Relaxed point defects in Mg2AgInS4 (Pmn21)

Each is one defect in a periodic cell, named by the atoms that it adds and removes. Nearby atoms may have rearranged, and its site needn't be the most stable one. Unless it was free, the lattice is the bulk crystal's, which may come from another functional.

In in place of one S atom (Ag6In7Mg12S23, charge -4, atomic moments summing to 0.6 μB), loosely relaxed in r2SCAN:
48
Lattice="0 6.9714 -6.6226 8.1986 0 -6.6226 -8.1986 -6.9714 -6.6226" pbc="T T T"
Mg 2.441 1.982 -16.173
Ag 0.961 -0.436 -15.974
S -4.057 -1.311 -14.17
S 2.249 2.467 -13.801
S 0.002 -1.377 -13.691
In 0.132 1.128 -13.666
Mg 6.151 4.715 -13.364
Ag -4.201 1.11 -13.304
In 0.154 -5.898 -13.177
Mg -2.123 -2.416 -13.06
Ag 4.294 0.989 -13.084
Mg 2.029 -2.562 -12.907
S -6.314 -2.406 -11.047
S 0.157 1.21 -10.962
S 6.283 4.899 -10.896
S -4.316 -5.794 -10.8
S -3.812 1.385 -10.817
S 2.121 4.724 -10.807
S 1.224 -3.278 -10.711
S -2.51 -2.22 -10.64
S 4.297 1.485 -10.612
In -0.357 -5.399 -10.536
In 3.677 -1.166 -10.298
Mg 2.137 2.357 -10.161
Mg -6.291 -4.586 -10.099
Mg -1.772 2.408 -10.1
Ag -0.101 -1.177 -10.031
Mg 6.241 2.647 -9.962
In 4.192 5.814 -10.043
In -4.518 -0.901 -9.776
Mg -2.671 -4.407 -9.636
S -6.137 -4.59 -7.698
S 2.031 2.336 -7.667
S -1.985 2.377 -7.615
S 6.31 2.42 -7.558
S 0.016 5.732 -7.582
S 4.128 -1.238 -7.531
S 0.004 -1.13 -7.387
S -2.013 -4.564 -7.281
S -4.142 -1.426 -7.173
Ag 4.229 1.192 -6.798
In 0.014 1.263 -6.76
Mg 2.021 4.631 -6.813
Mg 2.125 -2.152 -6.629
Mg -1.992 -2.273 -6.458
S -0.1 1.365 -4.304
S -2.036 -2.274 -4.089
Ag 0.007 -1.001 -3.46

In in place of one Ag atom (Ag5In7Mg12S24, charge +2), relaxed in r2SCAN:
48
Lattice="0 6.9714 -6.6226 8.1986 0 -6.6226 -8.1986 -6.9714 -6.6226" pbc="T T T"
S 0.005 1.279 -17.385
Mg 2.051 2.261 -16.556
Ag 0.014 -1.162 -16.535
S -4.098 -1.294 -14.084
S 2 2.359 -14.111
S 0.005 -1.19 -13.941
Mg -2.056 -2.349 -13.333
Mg 2.052 -2.346 -13.32
Ag -4.13 1.121 -13.256
In -0.002 1.177 -13.343
In -0.006 -5.797 -13.246
Ag 4.083 1.156 -13.216
Mg 6.163 4.664 -13.221
S -6.075 -2.375 -10.793
S -2.052 -2.327 -10.775
S 2.075 -2.315 -10.776
S 0.008 1.224 -10.757
S 2.064 4.622 -10.818
S 6.108 4.623 -10.779
S -4.103 -5.807 -10.652
S -4.085 1.186 -10.689
S 4.112 1.187 -10.674
In 0.008 -1.156 -9.975
Mg -6.153 -4.679 -9.933
Mg -2.053 -4.734 -9.921
In -4.171 -1.14 -9.906
In 4.193 -1.121 -9.887
Mg 6.168 2.333 -9.934
Mg -2.093 2.356 -9.911
Mg 2.115 2.366 -9.914
In 4.095 5.769 -9.94
S -6.202 -4.63 -7.481
S -2.01 -4.622 -7.472
S 0.002 -1.137 -7.457
S 6.191 2.326 -7.48
S -2.033 2.366 -7.487
S 2.031 2.355 -7.487
S -4.098 -1.264 -7.448
S 4.108 -1.283 -7.448
S 0.001 5.791 -7.343
Mg -2.081 -2.337 -6.65
Mg 2.09 -2.338 -6.623
Ag 4.1 1.139 -6.572
In -0.003 1.313 -6.622
Mg 2.05 4.661 -6.631
S -2.104 -2.359 -4.214
S -0.006 1.249 -4.173
Ag -0.013 -1.154 -3.261

In in place of one Ag atom (Ag5In7Mg12S24, charge +1, atomic moments summing to 0.7 μB), relaxed in r2SCAN:
48
Lattice="0 6.9714 -6.6226 8.1986 0 -6.6226 -8.1986 -6.9714 -6.6226" pbc="T T T"
S 0.008 1.301 -17.385
Mg 2.091 2.262 -16.573
Ag -0.017 -1.123 -16.478
S -4.114 -1.285 -14.092
S 2.006 2.367 -14.132
S 0.004 -1.165 -13.888
Mg -2.077 -2.347 -13.325
Mg 2.078 -2.34 -13.307
In -0.005 1.227 -13.298
In -0.004 -5.784 -13.246
Ag -4.118 1.132 -13.24
Ag 4.08 1.154 -13.212
Mg 6.159 4.662 -13.224
S -6.157 -2.359 -10.782
S -2.211 -2.432 -10.849
S 2.238 -2.405 -10.834
S 0.009 1.357 -10.788
S 2.091 4.617 -10.812
S 6.11 4.635 -10.776
S -4.123 -5.818 -10.661
S -4.064 1.145 -10.678
S 4.109 1.18 -10.662
In 0.005 -1.198 -10.032
Mg -6.16 -4.663 -9.94
Mg -2.081 -4.728 -9.942
In -4.175 -1.196 -9.936
In 4.205 -1.155 -9.913
Mg 6.156 2.338 -9.944
Mg -2.078 2.356 -9.913
Mg 2.098 2.361 -9.917
In 4.087 5.771 -9.943
S -6.198 -4.627 -7.492
S -2.018 -4.609 -7.5
S -4.087 -1.264 -7.472
S 4.113 -1.281 -7.457
S 6.192 2.33 -7.497
S -2.02 2.365 -7.476
S 2.011 2.356 -7.48
S 0.004 -1.15 -7.343
S 0.002 5.799 -7.335
Mg -2.067 -2.33 -6.625
Mg 2.078 -2.327 -6.624
Ag 4.094 1.144 -6.585
In -0.006 1.252 -6.61
Mg 2.043 4.654 -6.619
S -2.046 -2.351 -4.183
S -0.011 1.273 -4.15
Ag 0.029 -1.134 -3.259

In in place of one Mg atom (Ag6In7Mg11S24, charge -1), relaxed in r2SCAN:
48
Lattice="0 6.9714 -6.6226 8.1986 0 -6.6226 -8.1986 -6.9714 -6.6226" pbc="T T T"
S -0.306 0.985 -17.467
In 2.038 2.468 -16.717
Ag 0.111 -1.31 -16.505
S -4.085 -1.306 -14.079
S -0.056 -1.153 -13.986
S 1.995 2.32 -13.838
Mg 2.039 -2.226 -13.328
Ag -4.168 1.173 -13.295
Mg 6.155 4.669 -13.269
In -0.082 -5.816 -13.24
Mg -2.04 -2.348 -13.237
Ag 4.096 1.06 -13.213
In -0.025 1.173 -13.125
S 2.033 -1.709 -11
S -1.982 -2.503 -10.803
S -6.014 -2.411 -10.827
S -3.782 0.967 -10.807
S 2.098 4.645 -10.752
S 6.108 4.632 -10.83
S -0.004 1.334 -10.66
S -4.181 -5.826 -10.632
S 4.209 1.272 -10.645
In -3.961 -1.279 -9.991
In 4.104 -1.086 -9.951
Mg 2.103 2.319 -9.998
Mg -2.107 -4.752 -9.91
Mg -6.175 -4.654 -9.886
Mg -2.045 2.339 -9.893
Mg 6.208 2.385 -9.945
In 4.122 5.76 -9.926
Ag -0.108 -1.103 -9.8
S -1.993 -4.632 -7.47
S -4.051 -1.325 -7.525
S 4.092 -1.289 -7.469
S 2.011 2.343 -7.518
S -2.023 2.359 -7.45
S 6.16 2.356 -7.517
S -6.275 -4.584 -7.441
S 0.015 5.773 -7.398
S 0.002 -1.172 -7.269
Mg 2.054 4.63 -6.655
Mg -2.048 -2.353 -6.607
Mg 2.056 -2.337 -6.574
Ag 4.083 1.137 -6.571
In 0.001 1.215 -6.644
S -2.135 -2.345 -4.158
S 0.011 1.3 -4.162
Ag -0.031 -1.135 -3.333

In in place of one Mg atom (Ag12In13Mg23S48, charge +1), relaxed in r2SCAN:
96
Lattice="8.1986 6.9714 -6.6226 -8.1986 6.9714 -6.6226 0 13.9428 6.6226" pbc="T T T"
S -2.097 11.578 -10.81
S 2.084 11.571 -10.816
S -0.005 15.184 -10.794
Ag -0.009 12.733 -9.903
Ag -0.05 19.794 -9.898
S -6.18 9.336 -7.493
S -1.994 9.33 -7.495
S 2.009 9.335 -7.501
S 6.186 9.334 -7.494
S -4.097 12.667 -7.467
S 4.097 12.666 -7.468
S -1.994 16.312 -7.497
S 2.022 16.298 -7.464
S 0.007 12.777 -7.354
S 0 19.753 -7.352
Ag -4.085 8.114 -6.656
Mg -6.157 11.638 -6.686
Mg -2.048 11.619 -6.654
Ag 4.089 8.118 -6.6
In 0.01 8.165 -6.641
Mg 2.052 11.613 -6.626
Mg 6.154 11.629 -6.635
Ag -4.103 15.106 -6.618
In -0.044 15.115 -6.607
Ag 4.144 15.077 -6.574
Mg -2.046 18.607 -6.625
Mg 2.043 18.643 -6.611
In -0.002 22.12 -6.633
S -2.089 4.618 -4.187
S 2.095 4.61 -4.175
S -0.004 8.248 -4.161
S -6.114 11.629 -4.185
S -2.099 11.582 -4.199
S 2.1 11.573 -4.181
S 6.1 11.577 -4.186
S 2.099 18.544 -4.178
S -2.091 18.555 -4.18
S -0.003 22.186 -4.159
S -4.086 8.113 -4.067
S -4.097 15.11 -4.055
S 0.004 15.217 -4.147
S 4.108 8.128 -4.041
S 4.099 15.101 -4.036
S -4.092 22.071 -4.033
S 4.099 22.071 -4.037
In -4.109 5.7 -3.31
Ag 0.007 5.821 -3.287
In 4.1 5.764 -3.325
In -6.145 9.302 -3.326
Mg -2.018 9.31 -3.314
Mg 2.053 9.28 -3.329
Mg 6.122 9.302 -3.316
In 4.096 12.74 -3.313
In -4.044 12.779 -3.293
Ag 0.006 12.775 -3.287
Mg -6.149 16.267 -3.324
Mg -2.049 16.271 -3.315
Mg 2.059 16.257 -3.304
Mg 6.149 16.258 -3.321
In -4.097 19.709 -3.323
In 4.103 19.709 -3.314
Ag 0.004 19.762 -3.286
Mg -2.048 23.225 -3.327
Mg 2.047 23.213 -3.329
S -2.005 9.338 -0.875
S 2.004 9.339 -0.879
S -6.19 16.292 -0.876
S -2.003 16.291 -0.867
S 2.009 16.299 -0.861
S 6.191 16.294 -0.872
S -4.095 12.654 -0.836
S 4.103 12.657 -0.841
S -4.096 19.625 -0.843
S 4.098 19.632 -0.839
S -0.005 5.82 -0.726
S 0 12.781 -0.73
S 0.004 19.747 -0.728
In 0.004 1.197 -0.093
In 0.005 8.185 -0.013
Mg -2.034 11.627 0.001
Mg 2.047 11.629 -0.01
Ag -4.1 15.095 0.032
In 0.004 15.141 -0.002
Ag 4.099 15.087 0.032
Mg -6.143 18.582 -0.028
Mg -2.041 18.588 -0.026
Mg 2.049 18.593 -0.009
Mg 6.141 18.584 -0.017
S -2.095 11.578 2.446
S 2.096 11.583 2.441
S 0.004 8.254 2.462
S 0.001 15.221 2.478
Ag 0 12.789 3.332
Mg -2.054 16.255 3.289
Mg 2.06 16.254 3.285
S -0.001 12.769 5.899

Mg in place of one In atom (Ag12In11Mg25S48, charge -1), relaxed in r2SCAN:
96
Lattice="8.1986 6.9714 -6.6226 -8.1986 6.9714 -6.6226 0 13.9428 6.6226" pbc="T T T"
S -2.104 11.562 -10.791
S 2.098 11.561 -10.788
S -0.01 15.225 -10.794
Ag -0.004 12.826 -9.936
Ag -0.004 19.742 -9.909
S -6.243 9.308 -7.48
S -2.018 9.314 -7.48
S 2.01 9.316 -7.48
S 6.234 9.307 -7.479
S -4.104 12.667 -7.456
S 4.095 12.666 -7.455
S -2.013 16.304 -7.49
S 1.999 16.307 -7.494
S -0.005 12.768 -7.348
S -0.005 19.751 -7.338
Mg -6.153 11.558 -6.656
Mg 6.144 11.556 -6.655
In -0.006 15.138 -6.654
Ag -4.168 8.137 -6.604
Ag 4.157 8.137 -6.605
In -0.004 8.169 -6.628
Mg -2.057 11.615 -6.638
Mg 2.048 11.617 -6.637
Ag -4.109 15.096 -6.596
Ag 4.088 15.098 -6.6
Mg -2.054 18.591 -6.631
Mg 2.045 18.592 -6.63
In -0.002 22.122 -6.629
S -2.097 4.594 -4.179
S 2.092 4.593 -4.178
S -6.109 11.569 -4.183
S -2.1 11.572 -4.179
S 2.091 11.574 -4.179
S 6.099 11.569 -4.182
S -0.005 15.218 -4.167
S -2.104 18.551 -4.177
S 2.101 18.551 -4.176
S -0.007 8.245 -4.148
S -0.003 22.19 -4.148
S -4.103 8.119 -4.026
S 4.091 8.12 -4.027
S -4.104 15.096 -4.029
S 4.097 15.097 -4.031
S -4.111 22.064 -4.031
S 4.107 22.064 -4.031
In -4.1 5.756 -3.313
Ag -0.003 5.803 -3.278
In 4.094 5.757 -3.314
Mg -6.196 9.253 -3.344
Mg -2.066 9.276 -3.318
Mg 2.052 9.277 -3.32
Mg 6.179 9.255 -3.341
In -4.114 12.725 -3.324
In 4.104 12.726 -3.323
Ag -0.006 12.783 -3.287
Mg -6.151 16.258 -3.311
Mg -2.053 16.254 -3.328
Mg 2.045 16.254 -3.33
Mg 6.144 16.26 -3.31
In -4.111 19.708 -3.3
In 4.109 19.708 -3.301
Ag -0.002 19.756 -3.281
Mg -2.065 23.22 -3.312
Mg 2.059 23.218 -3.312
S -2.001 9.33 -0.863
S 1.99 9.333 -0.865
S -6.186 16.293 -0.859
S -2.002 16.293 -0.878
S 1.996 16.295 -0.88
S 6.181 16.292 -0.858
S -4.099 12.652 -0.842
S 4.09 12.655 -0.841
S -4.105 19.616 -0.828
S 4.1 19.617 -0.83
S -0.005 5.795 -0.715
S -0.004 12.78 -0.728
S -0.003 19.742 -0.716
Mg -0.004 1.175 0.007
In -0.004 8.151 -0.001
Mg -2.047 11.62 -0.005
Mg 2.039 11.622 -0.004
Ag -4.096 15.083 0.036
In -0.002 15.142 0.011
Ag 4.086 15.087 0.036
Mg -6.197 18.611 -0.009
Mg -2.054 18.583 -0.004
Mg 2.05 18.585 -0.003
Mg 6.193 18.611 -0.012
S -2.091 11.577 2.443
S 2.09 11.575 2.444
S -0.005 8.246 2.481
S -0.004 15.212 2.475
Ag 0.001 12.788 3.426
Mg -2.046 16.253 3.367
Mg 2.04 16.252 3.366
S -0.002 12.783 5.941

One Ag vacancy (Ag11In12Mg24S48, charge -1), relaxed in r2SCAN:
95
Lattice="8.1986 6.9714 -6.6226 -8.1986 6.9714 -6.6226 0 13.9428 6.6226" pbc="T T T"
S -2.102 11.583 -10.801
S 2.103 11.583 -10.8
S -0.001 15.219 -10.762
Ag 0 12.787 -9.905
S -6.201 9.347 -7.485
S -2.008 9.335 -7.495
S 2.004 9.337 -7.496
S 6.197 9.346 -7.483
S -4.107 12.654 -7.453
S 4.106 12.654 -7.452
S -2.013 16.3 -7.484
S 2.009 16.302 -7.486
S -0.002 19.742 -7.43
S -0.001 12.782 -7.339
Mg -2.01 18.622 -6.661
Mg 2.008 18.624 -6.661
In -0.001 22.05 -6.663
Ag -4.111 8.131 -6.588
Ag 4.102 8.129 -6.588
In -0.001 8.182 -6.63
Mg -6.166 11.638 -6.571
Mg -2.051 11.628 -6.617
Mg 2.05 11.629 -6.616
Mg 6.165 11.637 -6.569
Ag -4.114 15.098 -6.586
Ag 4.105 15.099 -6.586
In -0.001 15.156 -6.633
S -2.099 4.611 -4.185
S 2.099 4.611 -4.186
S -0.001 8.253 -4.158
S -6.162 11.611 -4.15
S -2.097 11.586 -4.17
S 2.096 11.586 -4.168
S -2.092 18.551 -4.186
S 2.093 18.551 -4.186
S -0.001 22.205 -4.163
S 6.161 11.611 -4.148
S 0 15.223 -4.149
S -4.103 8.136 -4.025
S 4.103 8.136 -4.025
S -4.1 15.096 -4.022
S 4.101 15.095 -4.022
S -4.104 22.072 -4.03
S 4.103 22.072 -4.03
In -4.097 5.776 -3.303
Ag 0.001 5.82 -3.283
In 4.097 5.775 -3.305
Mg -6.152 9.341 -3.328
Mg -2.051 9.296 -3.312
Mg 2.05 9.296 -3.313
Mg 6.151 9.341 -3.326
In -4.152 12.713 -3.332
In 4.151 12.713 -3.331
Ag -0.001 12.783 -3.277
Mg -6.179 16.228 -3.329
Mg 6.179 16.228 -3.329
Mg -2.06 16.255 -3.327
Mg 2.06 16.255 -3.328
In -4.099 19.7 -3.325
In 4.099 19.7 -3.325
Ag 0 19.773 -3.294
Mg -2.049 23.228 -3.329
Mg 2.048 23.228 -3.329
S -1.99 9.322 -0.865
S 1.987 9.324 -0.867
S -6.205 16.307 -0.866
S -2.005 16.304 -0.868
S 2.002 16.305 -0.869
S 6.202 16.305 -0.866
S -4.099 12.655 -0.839
S 4.096 12.655 -0.838
S -4.102 19.637 -0.84
S 4.101 19.636 -0.84
S -0.002 5.812 -0.737
S -0.001 12.777 -0.71
S -0.001 19.758 -0.724
In -0.001 1.215 0.01
Mg -2.056 11.611 -0.009
Mg 2.054 11.612 -0.007
Ag -4.115 15.089 0.022
In -0.001 15.142 -0.007
Ag 4.108 15.089 0.022
Mg -6.156 18.589 -0.01
Mg -2.05 18.597 -0.013
Mg 2.048 18.598 -0.014
Mg 6.156 18.588 -0.012
In -0.001 8.158 0.068
S -2.094 11.574 2.449
S -0.001 8.2 2.506
S 2.093 11.574 2.45
S -0.001 15.227 2.475
Ag 0 12.788 3.343
Mg -2.053 16.265 3.312
Mg 2.052 16.265 3.31
S -0.001 12.794 5.909
